Relaxed crystal structures

Sr5Bi2O2 (P4/mmm), relaxed in r2SCAN+rVV10:
{"group": "P4/mmm", "cell": {"a": 5.063, "c": 10.015}, "sites": [["Sr", "1a", 0, 0, 0], ["Sr", "4i", 0, 0.5, 0.2794], ["Bi", "1c", 0.5, 0.5, 0], ["Bi", "1d", 0.5, 0.5, 0.5], ["O", "2g", 0, 0, 0.2404]]}

Ba5Sb2O2 (P4/mmm), relaxed in r2SCAN+rVV10:
{"group": "P4/mmm", "cell": {"a": 5.334, "c": 10.475}, "sites": [["Ba", "1a", 0, 0, 0], ["Ba", "4i", 0, 0.5, 0.2817], ["Sb", "1c", 0.5, 0.5, 0], ["Sb", "1d", 0.5, 0.5, 0.5], ["O", "2g", 0, 0, 0.2432]]}

Ra5Sb2O2 (P4/mmm), relaxed in r2SCAN+rVV10:
{"group": "P4/mmm", "cell": {"a": 5.501, "c": 10.758}, "sites": [["Ra", "1a", 0, 0, 0], ["Ra", "4i", 0, 0.5, 0.2827], ["Sb", "1c", 0.5, 0.5, 0], ["Sb", "1d", 0.5, 0.5, 0.5], ["O", "2g", 0, 0, 0.2447]]}

Ra5Bi2O2 (P4/mmm), relaxed in r2SCAN+rVV10:
{"group": "P4/mmm", "cell": {"a": 5.529, "c": 10.893}, "sites": [["Ra", "1a", 0, 0, 0], ["Ra", "4i", 0, 0.5, 0.281], ["Bi", "1c", 0.5, 0.5, 0], ["Bi", "1d", 0.5, 0.5, 0.5], ["O", "2g", 0, 0, 0.2423]]}

Sr5P2O2 (P4/mmm), relaxed in r2SCAN+rVV10:
{"group": "P4/mmm", "cell": {"a": 4.884, "c": 9.315}, "sites": [["Sr", "1a", 0, 0, 0], ["Sr", "4i", 0, 0.5, 0.2918], ["P", "1c", 0.5, 0.5, 0], ["P", "1d", 0.5, 0.5, 0.5], ["O", "2g", 0, 0, 0.2553]]}
